Relaxed structures from a DFT study of an adatom of Ti on free-standing monolayer WS2 (2H) under 4% biaxial tension

They can include metastable forms and reference structures, such as a clean host or a free molecule. Learned potentials proposed many of the starting structures, and made any amorphous part.

A slab (S72TiW36, charge -1, net moment 1 μB), relaxed in HSE06:
109
Lattice="19.7116 0 0 -9.8558 17.0708 0 0 0 19" pbc="T T F"
S 9.837 1.893 7.447
S 13.104 1.902 7.442
S 16.314 1.873 7.418
S 11.472 4.738 7.43
S 14.756 4.763 7.426
S -1.622 4.943 7.377
S 9.837 7.575 7.427
S 13.127 7.593 7.41
S -3.291 7.678 7.394
S -4.908 10.445 7.404
S 1.648 10.437 7.45
S 4.915 10.416 7.447
S 8.196 10.409 7.43
S 11.497 10.416 7.411
S -1.621 10.458 7.426
S -6.497 13.229 7.394
S 6.555 13.239 7.442
S 9.86 13.24 7.427
S -3.253 13.284 7.426
S 0.011 13.284 7.44
S 3.278 13.268 7.444
S -8.034 16.042 7.378
S 8.135 16.028 7.414
S -1.636 16.125 7.45
S 1.633 16.121 7.444
S 4.887 16.097 7.439
S 6.555 1.891 7.475
S 4.897 4.724 7.501
S 8.189 4.734 7.451
S 0.021 7.611 7.477
S 3.272 7.576 7.476
S 6.552 7.569 7.451
S -4.9 16.13 7.477
S 3.202 1.924 7.622
S 1.624 4.657 7.622
S -0.071 1.857 7.99
W 17.75 3.12 8.885
W 13.116 5.705 8.934
W -3.316 5.815 8.913
W 11.491 8.53 8.93
W -4.936 8.567 8.924
W 9.856 11.349 8.934
W -6.548 11.359 8.924
W -3.269 11.391 8.939
W -8.123 14.137 8.913
W 9.924 16.657 8.884
W 4.951 2.828 9.03
W 8.21 2.842 8.974
W 11.473 2.848 8.959
W 14.731 2.853 8.957
W 3.282 5.719 9.031
W 6.565 5.686 8.982
W 9.842 5.687 8.952
W -0.019 5.756 9.028
W 4.924 8.533 8.974
W 8.204 8.524 8.952
W -1.651 8.583 8.953
W 1.647 8.567 8.987
W 0.008 11.396 8.96
W 3.282 11.38 8.967
W 6.56 11.354 8.959
W -4.892 14.196 8.953
W -1.626 14.226 8.96
W 1.642 14.225 8.963
W 4.913 14.206 8.963
W 8.192 14.172 8.957
W -6.527 17.023 9.028
W 6.499 17.022 8.966
W -3.257 17.059 8.987
W -0.001 17.068 8.967
W 3.264 17.067 8.962
W 1.708 2.883 9.324
Ti 18.868 1.411 10.407
S 14.765 4.794 10.438
S 13.133 7.601 10.444
S 11.507 10.417 10.444
S 9.891 13.233 10.438
S 6.612 1.881 10.515
S 9.852 1.896 10.485
S 13.107 1.904 10.478
S 16.378 1.877 10.504
S 8.217 4.743 10.486
S 4.947 4.753 10.527
S 11.488 4.753 10.465
S -1.751 4.877 10.487
S 3.292 7.631 10.516
S 6.574 7.588 10.486
S 9.856 7.586 10.46
S -3.315 7.66 10.46
S -0.021 7.663 10.507
S -4.92 10.438 10.451
S 4.925 10.427 10.485
S 8.218 10.415 10.466
S -1.643 10.461 10.473
S 1.641 10.46 10.494
S -6.524 13.217 10.46
S 6.558 13.241 10.479
S -3.262 13.264 10.473
S 0.008 13.282 10.482
S 3.279 13.273 10.484
S -8.156 15.964 10.485
S -4.875 16.067 10.507
S -1.62 16.108 10.494
S 1.637 16.12 10.483
S 4.886 16.096 10.485
S 8.172 16.082 10.507
S 3.44 1.83 10.609
S 1.662 4.91 10.609
S 0.722 2.311 11.623

A slab (S72TiW36, charge -2), relaxed in r2SCAN+rVV10:
109
Lattice="19.7807 0 0 -9.8903 17.1306 0 0 0 19" pbc="T T F"
S 6.588 1.894 7.646
S 4.935 4.757 7.646
S 1.641 4.864 7.629
S 3.3 7.653 7.645
S -4.856 16.118 7.628
S -1.612 16.16 7.644
S 3.265 1.884 7.665
S 9.893 1.904 7.659
S 13.183 1.908 7.698
S -0.097 2.124 7.661
S -1.695 4.835 7.691
S 8.238 4.755 7.657
S 11.535 4.761 7.678
S 14.823 4.762 7.71
S -3.31 7.632 7.685
S 6.596 7.615 7.659
S 9.891 7.609 7.678
S 13.18 7.609 7.69
S -0.012 7.653 7.663
S -4.935 10.447 7.685
S -1.642 10.471 7.665
S 1.654 10.486 7.654
S 4.948 10.482 7.661
S 8.244 10.462 7.698
S 11.536 10.455 7.71
S -6.549 13.244 7.691
S -3.267 13.292 7.663
S 0.019 13.318 7.654
S 3.318 13.335 7.682
S 6.628 13.347 7.75
S -8.096 15.983 7.66
S 1.662 16.173 7.66
S 4.982 16.196 7.749
S 16.457 1.891 7.765
S 9.867 13.307 7.765
S 8.435 16.29 8.06
W 0.563 0.323 9.094
W 4.93 2.846 9.163
W 8.232 2.846 9.168
W 11.521 2.859 9.196
W 14.803 2.867 9.243
W 1.62 3 9.152
W 18.021 2.998 9.248
W 6.581 5.705 9.169
W 9.879 5.703 9.189
W 13.17 5.715 9.212
W -3.315 5.759 9.224
W -0.01 5.771 9.191
W 3.297 5.759 9.16
W 8.237 8.548 9.196
W 11.535 8.547 9.212
W -1.65 8.589 9.195
W 1.652 8.594 9.175
W 4.944 8.577 9.174
W 14.833 8.563 9.21
W -6.56 11.379 9.224
W -3.276 11.406 9.195
W 0.01 11.425 9.181
W 3.295 11.42 9.185
W 6.574 11.394 9.212
W 9.885 11.386 9.244
W 11.609 14.108 9.248
W -4.896 14.235 9.191
W -1.621 14.263 9.175
W 1.648 14.273 9.185
W 4.933 14.268 9.241
W -6.48 17.032 9.151
W -3.253 17.105 9.159
W 0.01 17.123 9.173
W 3.264 17.126 9.211
W 16.42 0.028 9.338
W 8.235 14.207 9.339
S 3.279 1.892 10.649
S 6.582 1.891 10.675
S 9.869 1.897 10.696
S 13.138 1.904 10.733
S 8.219 4.744 10.692
S 1.668 4.85 10.698
S 4.93 4.754 10.675
S 11.514 4.756 10.719
S 14.808 4.787 10.743
S 3.301 7.64 10.691
S 6.577 7.597 10.697
S 9.876 7.592 10.719
S 13.179 7.608 10.733
S -3.297 7.651 10.735
S 0.008 7.66 10.709
S -4.912 10.449 10.735
S 8.219 10.426 10.733
S 11.551 10.429 10.743
S -1.629 10.479 10.715
S 1.65 10.478 10.703
S 4.924 10.451 10.712
S -3.252 13.307 10.709
S 0.01 13.32 10.703
S 3.271 13.308 10.721
S -4.854 16.149 10.697
S -1.622 16.168 10.691
S 1.623 16.168 10.712
S 16.429 1.958 10.795
S -0.017 2.156 10.761
S -1.668 4.879 10.759
S -6.498 13.245 10.759
S 6.532 13.233 10.77
S 9.911 13.249 10.795
S -8.027 16.037 10.762
S 4.835 16.17 10.77
S 7.813 15.933 11.108
Ti 9.754 17.049 11.372

A slab (S72TiW36, charge -2), relaxed in r2SCAN+rVV10:
109
Lattice="19.7807 0 0 -9.8903 17.1306 0 0 0 19" pbc="T T F"
S -0.002 2.179 7.683
S 6.609 1.911 7.849
S 9.888 1.914 7.843
S 13.167 1.911 7.85
S -1.682 4.809 7.839
S 1.678 4.809 7.839
S -0.002 13.296 7.843
S -1.631 16.16 7.832
S 1.627 16.16 7.832
S 3.346 1.866 7.868
S 16.431 1.865 7.869
S 4.961 4.766 7.867
S 8.248 4.778 7.867
S 11.528 4.778 7.867
S 14.815 4.765 7.867
S -3.313 7.621 7.866
S -0.002 7.618 7.856
S 3.308 7.621 7.866
S 6.608 7.631 7.891
S 9.888 7.637 7.904
S 13.168 7.63 7.891
S -4.952 10.456 7.889
S -1.651 10.452 7.859
S 1.646 10.452 7.859
S 4.947 10.456 7.889
S 8.27 10.499 7.948
S 11.506 10.499 7.948
S -6.589 13.302 7.946
S -3.288 13.296 7.863
S 3.284 13.296 7.863
S 6.584 13.301 7.947
S -8.101 16.081 7.928
S 8.096 16.08 7.928
S -4.902 16.151 7.891
S 4.898 16.15 7.891
S 9.888 13.386 8.078
W -0.003 0.126 8.882
W 1.694 2.894 9.32
W 18.083 2.893 9.32
W 4.967 2.854 9.378
W 8.249 2.862 9.37
W 11.528 2.862 9.37
W 14.81 2.854 9.378
W -0.002 5.718 9.363
W 3.307 5.725 9.379
W 6.602 5.715 9.392
W 9.888 5.717 9.398
W 13.175 5.715 9.392
W 16.469 5.725 9.379
W -1.652 8.557 9.381
W 1.647 8.557 9.381
W 4.939 8.556 9.402
W 8.243 8.57 9.433
W 11.533 8.57 9.433
W 14.837 8.556 9.402
W -6.572 11.392 9.439
W -3.281 11.401 9.39
W -0.002 11.402 9.373
W 3.277 11.401 9.39
W 6.567 11.391 9.439
W -4.89 14.239 9.415
W 4.885 14.239 9.415
W -1.632 14.257 9.364
W 1.628 14.257 9.364
W -3.242 17.126 9.363
W -0.002 17.126 9.351
W 3.237 17.126 9.363
W 9.888 11.442 9.511
W -6.495 17.106 9.452
W 6.491 17.105 9.453
W -8.13 14.261 9.568
W 8.125 14.26 9.569
S -0.002 1.799 10.664
S 3.314 1.924 10.892
S 6.617 1.903 10.887
S 9.888 1.897 10.88
S 13.159 1.903 10.887
S 16.463 1.923 10.892
S -1.654 4.756 10.873
S 1.65 4.756 10.873
S 4.951 4.756 10.899
S 8.244 4.752 10.905
S 11.532 4.752 10.905
S 14.825 4.756 10.899
S -3.292 7.607 10.91
S -0.002 7.6 10.894
S 3.288 7.607 10.91
S 6.584 7.603 10.926
S 9.888 7.601 10.94
S 13.192 7.603 10.926
S -4.908 10.437 10.929
S 4.903 10.437 10.929
S -1.635 10.451 10.902
S 1.63 10.451 10.902
S -3.242 13.298 10.912
S -0.002 13.306 10.887
S 3.237 13.298 10.912
S -4.797 16.166 10.911
S -1.613 16.168 10.878
S 1.609 16.168 10.879
S 4.793 16.165 10.911
S 8.221 10.453 10.979
S 11.555 10.453 10.979
S -6.473 13.232 10.98
S 6.468 13.231 10.98
S 9.888 13.364 11.059
Ti 9.887 16.522 11.113
S -7.683 15.958 11.316
S 7.677 15.956 11.317

A slab (S72TiW36, charge -2, net moment 2 μB), relaxed in r2SCAN+rVV10:
109
Lattice="19.7807 0 0 -9.8903 17.1306 0 0 0 19" pbc="T T F"
S 0 2.24 7.675
S -1.683 4.851 7.823
S 1.683 4.851 7.823
S 0 7.652 7.845
S 3.324 1.856 7.884
S 6.595 1.899 7.87
S 9.891 1.902 7.861
S 13.186 1.899 7.87
S 16.457 1.856 7.884
S 4.958 4.757 7.867
S 8.247 4.758 7.872
S 11.535 4.758 7.872
S 14.824 4.757 7.867
S -3.311 7.64 7.86
S 3.312 7.64 7.859
S 6.606 7.615 7.886
S 9.891 7.614 7.898
S 13.175 7.615 7.887
S -4.947 10.461 7.889
S -1.65 10.476 7.863
S 1.651 10.476 7.863
S 4.947 10.461 7.889
S 8.259 10.472 7.942
S 11.522 10.472 7.942
S -3.3 13.312 7.885
S 0 13.315 7.861
S 3.301 13.312 7.885
S -4.941 16.156 7.922
S -1.642 16.165 7.858
S 1.642 16.165 7.858
S 4.941 16.156 7.922
S -6.602 13.297 7.966
S 6.602 13.297 7.966
S -8.18 16.086 8.021
S 8.18 16.086 8.021
S 9.89 13.34 8.066
W 0 0.266 9.006
W -1.68 2.95 9.311
W 1.681 2.95 9.311
W 4.948 2.852 9.389
W 8.245 2.851 9.384
W 11.536 2.851 9.385
W 14.833 2.852 9.39
W -3.31 5.745 9.373
W 3.311 5.745 9.373
W 6.598 5.704 9.392
W 9.891 5.7 9.399
W 13.183 5.704 9.392
W 0 5.756 9.352
W 8.243 8.548 9.427
W 11.538 8.548 9.427
W -4.943 8.559 9.399
W -1.649 8.577 9.377
W 1.65 8.577 9.377
W 4.943 8.558 9.399
W -6.566 11.378 9.444
W -3.284 11.407 9.4
W 0 11.417 9.382
W 3.285 11.407 9.4
W 6.566 11.377 9.444
W -4.911 14.242 9.442
W 4.911 14.242 9.442
W -1.637 14.265 9.386
W 1.638 14.265 9.386
W -3.262 17.124 9.391
W 0 17.123 9.375
W 3.262 17.123 9.391
W 9.89 11.395 9.504
W -6.535 17.1 9.488
W 6.535 17.099 9.488
W -8.176 14.179 9.59
W 8.176 14.178 9.59
S 0.001 1.966 10.721
S 3.282 1.938 10.903
S 6.602 1.905 10.904
S 9.891 1.895 10.898
S 13.179 1.905 10.905
S 16.499 1.937 10.904
S 8.242 4.745 10.911
S 11.539 4.745 10.911
S -1.653 4.805 10.868
S 1.654 4.805 10.868
S 4.943 4.761 10.901
S 14.838 4.761 10.901
S -3.29 7.622 10.907
S 0 7.627 10.891
S 3.29 7.622 10.906
S 6.584 7.591 10.924
S 9.891 7.583 10.936
S 13.197 7.591 10.924
S -4.907 10.431 10.936
S 4.907 10.43 10.936
S -1.634 10.462 10.908
S 1.635 10.462 10.908
S -3.251 13.3 10.93
S 0 13.314 10.905
S 3.251 13.3 10.93
S -4.831 16.168 10.945
S -1.622 16.17 10.903
S 1.622 16.17 10.903
S 4.831 16.168 10.945
S 8.218 10.418 10.975
S 11.563 10.418 10.975
S -6.482 13.206 11.003
S 6.483 13.205 11.003
S 9.891 13.25 11.077
S -7.75 15.896 11.324
S 7.75 15.896 11.325
Ti 9.89 16.725 11.259

A slab (S72TiW36, charge -2), relaxed in HSE06:
109
Lattice="19.7116 0 0 -9.8558 17.0708 0 0 0 19" pbc="T T F"
S 16.304 1.73 7.436
S 13.089 1.855 7.449
S -1.583 4.997 7.381
S -3.265 7.735 7.426
S -6.52 13.253 7.443
S 8.147 15.968 7.439
S -8.094 16.075 7.424
S 6.555 1.89 7.505
S 9.836 1.879 7.476
S 4.92 4.725 7.535
S 8.212 4.727 7.485
S 11.508 4.723 7.461
S 14.831 4.748 7.476
S 0.035 7.634 7.525
S 3.287 7.586 7.521
S 6.571 7.565 7.493
S 9.865 7.565 7.469
S 13.16 7.583 7.452
S 1.649 10.438 7.5
S 4.924 10.407 7.495
S 8.212 10.396 7.476
S 11.513 10.411 7.457
S -4.909 10.467 7.455
S -1.618 10.482 7.475
S 3.268 13.243 7.487
S 6.554 13.21 7.49
S 9.866 13.224 7.471
S -3.268 13.298 7.47
S 0.001 13.285 7.484
S 4.871 16.033 7.469
S -4.927 16.144 7.513
S -1.65 16.124 7.486
S 1.622 16.098 7.479
S 3.194 1.941 7.652
S 1.648 4.694 7.654
S -0.169 1.966 8.066
W 17.535 3.244 8.829
W 9.845 16.739 8.919
W 8.216 2.833 9.004
W 11.484 2.824 8.982
W 14.73 2.761 8.959
W 6.588 5.681 9.018
W 9.873 5.671 8.985
W 13.159 5.683 8.961
W -3.227 5.897 8.951
W 4.941 8.529 9.019
W 8.226 8.511 8.994
W 11.52 8.519 8.972
W -4.918 8.583 8.969
W -1.641 8.615 9.004
W 1.657 8.574 9.038
W 6.572 11.335 9.007
W 9.869 11.335 8.981
W -6.552 11.378 8.971
W -3.271 11.411 8.988
W 0.009 11.406 9.01
W 3.285 11.368 9.016
W 8.2 14.143 9.002
W -8.155 14.165 8.957
W -4.911 14.216 8.994
W -1.638 14.233 9.002
W 1.634 14.212 9.005
W 4.9 14.169 9.007
W 6.516 16.892 8.998
W 3.256 17.035 8.992
W -3.272 17.065 9.02
W -0.008 17.058 9
W 4.956 2.83 9.062
W 3.312 5.726 9.069
W 0.026 5.78 9.077
W -6.559 17.044 9.059
W 1.714 2.927 9.346
Ti 18.768 1.569 10.351
S 14.838 4.751 10.425
S 16.343 1.754 10.525
S 6.612 1.882 10.547
S 9.857 1.887 10.512
S 13.106 1.87 10.506
S 8.243 4.732 10.518
S 11.529 4.731 10.489
S -1.713 4.874 10.536
S 6.596 7.578 10.527
S 9.885 7.567 10.496
S 13.164 7.575 10.479
S -3.294 7.702 10.523
S 4.935 10.416 10.533
S 8.234 10.398 10.512
S 11.522 10.406 10.489
S -4.922 10.457 10.496
S -1.642 10.487 10.526
S 1.643 10.462 10.545
S -6.546 13.248 10.501
S 6.559 13.218 10.525
S 9.895 13.22 10.487
S -3.277 13.285 10.517
S -0.003 13.291 10.528
S 3.268 13.254 10.532
S -8.22 16.019 10.504
S 4.867 16.048 10.527
S 8.195 16.04 10.547
S -4.903 16.089 10.54
S -1.633 16.116 10.529
S 1.628 16.109 10.518
S 3.426 1.851 10.637
S 4.972 4.747 10.563
S 3.312 7.632 10.56
S -0.007 7.679 10.561
S 1.696 4.926 10.651
S 0.651 2.379 11.619

A slab (S72TiW36, charge +1, net moment 1 μB), relaxed in HSE06:
109
Lattice="19.7116 0 0 -9.8558 17.0708 0 0 0 19" pbc="T T F"
S 4.953 4.738 7.546
S 8.237 4.736 7.54
S 3.295 7.608 7.521
S 6.59 7.581 7.518
S 9.879 7.575 7.529
S 13.162 7.578 7.549
S -4.917 10.44 7.545
S -1.642 10.444 7.545
S 1.639 10.445 7.529
S 4.925 10.429 7.51
S 8.227 10.415 7.516
S 11.521 10.423 7.532
S 6.557 13.247 7.529
S -0.004 13.293 7.545
S 3.28 13.285 7.534
S 9.874 13.258 7.54
S 3.287 1.913 7.625
S 6.582 1.897 7.568
S 9.873 1.899 7.56
S 13.173 1.91 7.592
S 11.523 4.736 7.559
S 14.804 4.724 7.598
S 1.657 4.76 7.595
S -3.273 7.586 7.565
S 0.005 7.592 7.562
S -6.562 13.291 7.557
S -3.29 13.297 7.559
S -1.646 16.135 7.563
S 1.65 16.137 7.561
S 4.93 16.13 7.577
S 8.17 16.066 7.592
S -8.207 16.154 7.616
S -4.949 16.152 7.6
S 16.487 1.925 7.703
S -1.613 4.723 7.651
S 0.008 1.886 7.819
W 4.945 8.543 9.032
W 8.23 8.527 9.037
W 6.569 11.349 9.035
W 3.289 11.382 9.042
W 9.867 11.354 9.046
W 6.58 0.008 9.095
W 9.859 0.005 9.079
W 13.141 0 9.096
W 11.506 2.848 9.089
W 4.963 2.862 9.097
W 8.232 2.852 9.073
W -3.281 5.716 9.113
W 0.026 5.737 9.121
W 3.33 5.738 9.06
W 6.597 5.698 9.051
W 9.872 5.691 9.06
W 13.151 5.697 9.088
W -4.921 8.547 9.069
W 11.512 8.53 9.053
W -1.633 8.558 9.074
W 1.658 8.559 9.055
W -6.562 11.382 9.062
W -3.28 11.392 9.067
W 0.004 11.393 9.057
W 8.202 14.133 9.068
W -4.928 14.234 9.089
W -1.64 14.236 9.074
W 1.643 14.228 9.064
W 4.919 14.206 9.065
W 11.504 14.211 9.081
W 9.757 16.936 9.14
W 6.554 17.017 9.133
W 3.292 0.025 9.152
W 1.733 2.935 9.188
W 14.769 2.861 9.153
W -1.628 2.898 9.272
S 6.606 1.91 10.607
S 9.859 1.901 10.599
S 13.11 1.892 10.629
S 4.97 4.781 10.587
S 8.231 4.755 10.58
S 11.498 4.753 10.597
S 14.771 4.782 10.635
S 1.742 4.891 10.63
S -3.283 7.631 10.602
S 0.023 7.648 10.603
S 3.32 7.632 10.567
S 6.588 7.597 10.557
S 9.865 7.59 10.568
S 13.145 7.604 10.588
S -4.923 10.443 10.584
S 1.654 10.449 10.57
S 4.931 10.421 10.556
S 8.218 10.409 10.557
S 11.507 10.419 10.571
S -1.634 10.455 10.585
S 6.544 13.201 10.572
S 9.872 13.214 10.58
S -6.566 13.264 10.597
S -3.278 13.281 10.594
S 0.005 13.281 10.584
S 3.28 13.26 10.576
S 8.139 15.918 10.647
S -8.232 16.086 10.633
S -4.907 16.119 10.628
S -1.632 16.124 10.602
S 1.636 16.114 10.596
S 4.894 16.078 10.618
S 3.372 1.929 10.66
S 16.376 1.885 10.71
S -1.652 4.866 10.673
S 0.266 2.456 11.039
Ti 18.458 0.974 11.49

A slab (S72TiW36), relaxed in HSE06:
109
Lattice="19.7116 0 0 -9.8558 17.0708 0 0 0 19" pbc="T T F"
S 13.128 1.903 7.348
S 16.369 1.874 7.323
S 11.487 4.739 7.345
S 14.771 4.739 7.342
S -1.611 4.807 7.339
S -3.287 7.601 7.342
S 9.847 7.581 7.344
S 13.135 7.586 7.34
S -4.927 10.432 7.341
S -1.641 10.435 7.348
S 8.205 10.423 7.345
S 11.495 10.427 7.34
S -6.559 13.268 7.342
S -3.281 13.277 7.348
S 0 13.277 7.348
S 3.281 13.272 7.348
S 6.569 13.262 7.348
S 9.847 13.268 7.342
S -8.14 16.117 7.339
S 1.636 16.121 7.348
S 4.909 16.111 7.341
S 8.166 16.084 7.323
S 6.555 1.893 7.373
S 9.846 1.894 7.35
S 4.908 4.73 7.384
S 8.2 4.737 7.356
S 0.006 7.587 7.373
S 3.275 7.575 7.373
S 6.56 7.578 7.356
S 1.641 10.43 7.355
S 4.921 10.425 7.35
S -4.925 16.127 7.373
S -1.645 16.121 7.355
S 0.043 1.921 7.496
S 3.205 1.925 7.496
S 1.628 4.658 7.496
W 17.973 2.867 8.805
W 9.827 16.976 8.805
W 13.132 -0.001 8.864
W 4.943 2.844 8.916
W 8.214 2.842 8.875
W 11.487 2.845 8.866
W 14.762 2.851 8.869
W -0.01 5.72 8.921
W 3.292 5.704 8.916
W 6.566 5.687 8.882
W 9.849 5.689 8.865
W 13.131 5.691 8.859
W 16.415 5.703 8.852
W -1.647 8.547 8.871
W 1.639 8.547 8.885
W 4.926 8.537 8.875
W 8.209 8.53 8.865
W 11.492 8.532 8.857
W 14.778 8.539 8.858
W -3.286 11.38 8.863
W -0.001 11.384 8.869
W 3.283 11.38 8.869
W 6.565 11.371 8.866
W 9.852 11.371 8.859
W 13.141 11.374 8.858
W -4.92 14.216 8.871
W -1.64 14.222 8.869
W 1.641 14.224 8.866
W 4.923 14.218 8.864
W 8.207 14.203 8.869
W 11.504 14.209 8.852
W -6.549 17.047 8.921
W -3.277 17.061 8.885
W -0.001 17.069 8.869
W 6.546 17.056 8.852
W 1.607 2.824 9.151
S 6.598 1.886 10.408
S 9.855 1.894 10.388
S 13.124 1.897 10.383
S 16.411 1.879 10.407
S -1.675 4.735 10.375
S 8.217 4.742 10.391
S 11.492 4.744 10.381
S 4.943 4.75 10.424
S 14.772 4.758 10.374
S -3.297 7.591 10.379
S -0.015 7.627 10.413
S 3.29 7.616 10.408
S 6.572 7.59 10.391
S 9.854 7.586 10.38
S 13.134 7.588 10.374
S -4.931 10.43 10.378
S -1.648 10.441 10.386
S 1.64 10.446 10.393
S 4.925 10.433 10.388
S 8.212 10.425 10.381
S 11.496 10.425 10.374
S -6.572 13.265 10.379
S -3.28 13.268 10.386
S 0.002 13.278 10.386
S 3.283 13.277 10.384
S 6.562 13.261 10.383
S 9.864 13.259 10.374
S -8.235 16.097 10.375
S -4.9 16.089 10.413
S -1.632 16.113 10.393
S 1.641 16.12 10.384
S 4.915 16.115 10.377
S 8.191 16.118 10.407
S 3.401 1.841 10.467
S 1.652 4.869 10.467
Ti 18.857 1.403 10.821
S 0.835 2.378 11.677

A slab (S72TiW36, charge -1, net moment 1 μB), relaxed in HSE06:
109
Lattice="19.7116 0 0 -9.8558 17.0708 0 0 0 19" pbc="T T F"
S 9.835 1.9 7.447
S 13.108 1.909 7.442
S 16.327 1.874 7.427
S 11.471 4.743 7.431
S 14.755 4.769 7.427
S -1.625 4.963 7.376
S 9.833 7.579 7.428
S 13.124 7.599 7.412
S -3.296 7.691 7.396
S 4.908 10.42 7.448
S 8.191 10.412 7.43
S 11.492 10.421 7.411
S -4.915 10.455 7.406
S -1.628 10.469 7.427
S -6.506 13.238 7.395
S 6.545 13.238 7.442
S 9.854 13.242 7.427
S -3.262 13.295 7.427
S 0.005 13.294 7.441
S 3.271 13.273 7.444
S 8.129 16.018 7.407
S -8.052 16.053 7.381
S -1.642 16.134 7.45
S 1.63 16.129 7.446
S 4.885 16.099 7.439
S 6.55 1.899 7.475
S 4.891 4.732 7.501
S 8.185 4.74 7.451
S 0.016 7.624 7.478
S 3.266 7.583 7.477
S 6.546 7.574 7.452
S 1.641 10.446 7.451
S -4.911 16.14 7.477
S 3.194 1.933 7.622
S 1.617 4.667 7.624
S -0.079 1.868 7.991
W 17.756 3.146 8.888
W 13.114 5.711 8.935
W -3.321 5.828 8.915
W 11.487 8.535 8.931
W -4.942 8.577 8.925
W -6.556 11.368 8.925
W -3.277 11.401 8.94
W 9.85 11.352 8.935
W -8.134 14.146 8.913
W 9.898 16.664 8.883
W 9.85 0.006 8.967
W 13.12 0.004 8.963
W 4.945 2.836 9.03
W 8.207 2.849 8.974
W 11.473 2.854 8.959
W 14.736 2.858 8.957
W 3.276 5.726 9.032
W 6.56 5.692 8.983
W 9.839 5.691 8.953
W -0.025 5.77 9.029
W 4.918 8.538 8.975
W 8.199 8.528 8.953
W -1.657 8.596 8.955
W 1.641 8.577 8.989
W 0.001 11.406 8.962
W 3.276 11.387 8.969
W 6.554 11.356 8.96
W -4.902 14.205 8.953
W -1.633 14.236 8.961
W 1.637 14.233 8.963
W 4.905 14.208 8.963
W 8.184 14.169 8.958
W -6.539 17.033 9.028
W 6.508 17.006 8.966
W -3.265 17.067 8.986
W 1.701 2.892 9.325
Ti 18.86 1.423 10.408
S 14.764 4.799 10.439
S 13.129 7.607 10.445
S 11.501 10.422 10.445
S 9.885 13.235 10.438
S 6.607 1.889 10.515
S 9.85 1.903 10.485
S 13.11 1.911 10.478
S 16.387 1.875 10.5
S 8.214 4.749 10.487
S 4.942 4.759 10.528
S 11.486 4.758 10.466
S -1.754 4.897 10.492
S 3.287 7.638 10.517
S 6.569 7.593 10.487
S 9.852 7.59 10.461
S -3.321 7.673 10.461
S -0.026 7.677 10.509
S -4.927 10.448 10.452
S 4.918 10.432 10.486
S 8.212 10.418 10.467
S -1.65 10.473 10.475
S 1.635 10.469 10.496
S -6.534 13.227 10.46
S 6.548 13.24 10.48
S -3.27 13.275 10.473
S 0.001 13.292 10.483
S 3.272 13.278 10.486
S -8.173 15.975 10.482
S -4.885 16.077 10.506
S -1.627 16.118 10.494
S 1.634 16.128 10.483
S 4.884 16.099 10.485
S 8.167 16.071 10.512
S 3.434 1.839 10.608
S 1.655 4.919 10.61
S 0.721 2.311 11.624

A slab (S72TiW36, charge -1, net moment 1 μB), relaxed in HSE06:
109
Lattice="19.7116 0 0 -9.8558 17.0708 0 0 0 19" pbc="T T F"
S 9.848 1.896 7.346
S 13.13 1.904 7.34
S 16.374 1.878 7.315
S 11.489 4.743 7.339
S 14.774 4.741 7.335
S -1.608 4.811 7.33
S -3.284 7.605 7.335
S 9.849 7.583 7.338
S 13.139 7.589 7.333
S -4.925 10.434 7.334
S -1.637 10.437 7.341
S 4.923 10.426 7.345
S 8.21 10.424 7.339
S 11.499 10.429 7.333
S -6.554 13.27 7.335
S -3.278 13.28 7.341
S 0.002 13.278 7.343
S 3.284 13.273 7.342
S 6.572 13.264 7.34
S 9.85 13.27 7.335
S -8.136 16.118 7.33
S 1.638 16.124 7.342
S 4.91 16.112 7.335
S 8.171 16.086 7.315
S 6.557 1.896 7.369
S 4.91 4.732 7.38
S 8.203 4.739 7.351
S 0.009 7.588 7.368
S 3.278 7.576 7.369
S 6.563 7.579 7.351
S 1.643 10.432 7.35
S -4.922 16.129 7.367
S -1.643 16.123 7.35
S 0.047 1.924 7.489
S 3.206 1.929 7.494
S 1.632 4.657 7.494
W 17.978 2.872 8.794
W -3.292 5.706 8.841
W 13.135 5.694 8.849
W -4.93 8.541 8.849
W 11.496 8.534 8.848
W -6.567 11.376 8.849
W 9.856 11.373 8.849
W -8.203 14.212 8.841
W 9.834 16.978 8.794
W 6.55 17.059 8.84
W 9.857 -0.001 8.861
W 13.134 0.003 8.854
W 4.948 2.847 8.91
W 8.216 2.844 8.868
W 11.491 2.847 8.858
W 14.764 2.852 8.858
W -0.009 5.722 8.913
W 3.297 5.707 8.91
W 6.568 5.689 8.875
W 9.852 5.691 8.857
W -1.645 8.549 8.862
W 1.642 8.548 8.878
W 4.928 8.538 8.868
W 8.212 8.532 8.857
W -3.283 11.382 8.853
W 0.001 11.385 8.86
W 3.285 11.382 8.861
W 6.569 11.373 8.858
W -4.917 14.216 8.862
W -1.638 14.224 8.86
W 1.644 14.226 8.857
W 4.927 14.218 8.854
W 8.209 14.205 8.858
W -6.548 17.047 8.913
W -3.275 17.064 8.878
W 1.604 2.823 9.148
S 6.602 1.888 10.399
S 9.858 1.895 10.377
S 13.127 1.9 10.371
S 16.417 1.882 10.394
S -1.671 4.737 10.362
S 8.22 4.743 10.38
S 11.496 4.748 10.369
S 4.946 4.752 10.416
S 14.776 4.759 10.36
S -3.294 7.594 10.367
S -0.013 7.629 10.401
S 3.293 7.618 10.399
S 6.575 7.593 10.38
S 9.857 7.588 10.368
S 13.138 7.59 10.362
S -4.929 10.432 10.366
S -1.645 10.442 10.374
S 1.642 10.449 10.382
S 4.928 10.435 10.377
S 8.217 10.427 10.369
S 11.5 10.428 10.362
S -6.569 13.267 10.366
S -3.278 13.27 10.374
S 0.003 13.279 10.374
S 3.287 13.278 10.372
S 6.566 13.264 10.371
S 9.867 13.263 10.36
S -8.231 16.1 10.362
S -4.898 16.09 10.401
S -1.629 16.114 10.382
S 1.644 16.123 10.372
S 4.918 16.117 10.363
S 8.195 16.122 10.394
S 3.402 1.842 10.457
S 1.654 4.871 10.458
Ti 18.863 1.407 10.797
S 0.832 2.378 11.685
